Relaxed surfaces of Li2PtBr6 (P-31m)

Miller indices refer to the conventional cell with roughly a = 6.7 Å, c = 7.0 Å. A slab's termination, or an adsorbate's site, needn't be the most stable one. Unless it was free, the lattice is the bulk crystal's, which may come from another functional.

A (0001) slab (18 Br, 6 Li and 3 Pt atoms), relaxed in r2SCAN+rVV10:
27
Lattice="6.4169 0 0 -3.2085 5.5572 0 0 0 29.35" pbc="T T F"
Br 4.414 0 6.883
Br 1.001 1.734 6.883
Br -2.207 3.823 6.883
Pt 0 0 8.351
Li 3.208 1.852 8.351
Li 0 3.705 8.351
Br 2.01 0 9.816
Br -1.005 1.741 9.816
Br 2.203 3.816 9.816
Br 4.408 0 13.21
Br 1.005 1.74 13.21
Br -2.204 3.817 13.21
Pt 0 0 14.675
Li 3.208 1.852 14.675
Li 0 3.705 14.675
Br 2.009 0 16.14
Br -1.005 1.74 16.14
Br 2.204 3.817 16.14
Br 4.407 0 19.534
Br 1.005 1.741 19.534
Br -2.203 3.816 19.534
Pt 0 0 20.999
Li 3.208 1.852 20.999
Li 0 3.705 20.999
Br 2.003 0 22.467
Br -1.001 1.734 22.467
Br 2.207 3.823 22.467

A (0001) slab (24 Br, 8 Li and 4 Pt atoms), relaxed in r2SCAN+rVV10 with the first 12 atoms held:
36
Lattice="6.4169 0 0 -3.2085 5.5572 0 0 0 35.4791" pbc="T T F"
Pt 0 0 14.675
Li 3.208 1.852 14.675
Li 0 3.705 14.675
Br 2.006 0 16.111
Br -1.003 1.737 16.111
Br 2.206 3.82 16.111
Br 4.411 0 19.368
Br 1.003 1.737 19.368
Br -2.206 3.82 19.368
Pt 0 0 20.804
Li 3.208 1.852 20.804
Li 0 3.705 20.804
Br 4.414 0 6.885
Br 1.001 1.735 6.885
Br -2.207 3.823 6.885
Pt 0 0 8.353
Li 3.208 1.852 8.352
Li 0 3.705 8.352
Br 2.01 0 9.817
Br -1.005 1.741 9.817
Br 2.203 3.816 9.817
Br 4.408 0 13.205
Br 1.004 1.74 13.205
Br -2.204 3.818 13.205
Br 2.009 0 22.274
Br -1.004 1.74 22.274
Br 2.204 3.818 22.274
Br 4.407 0 25.662
Br 1.005 1.741 25.662
Br -2.203 3.816 25.662
Pt 0 0 27.126
Li 3.208 1.852 27.128
Li 0 3.705 27.128
Br 2.003 0 28.595
Br -1.001 1.735 28.595
Br 2.207 3.823 28.595
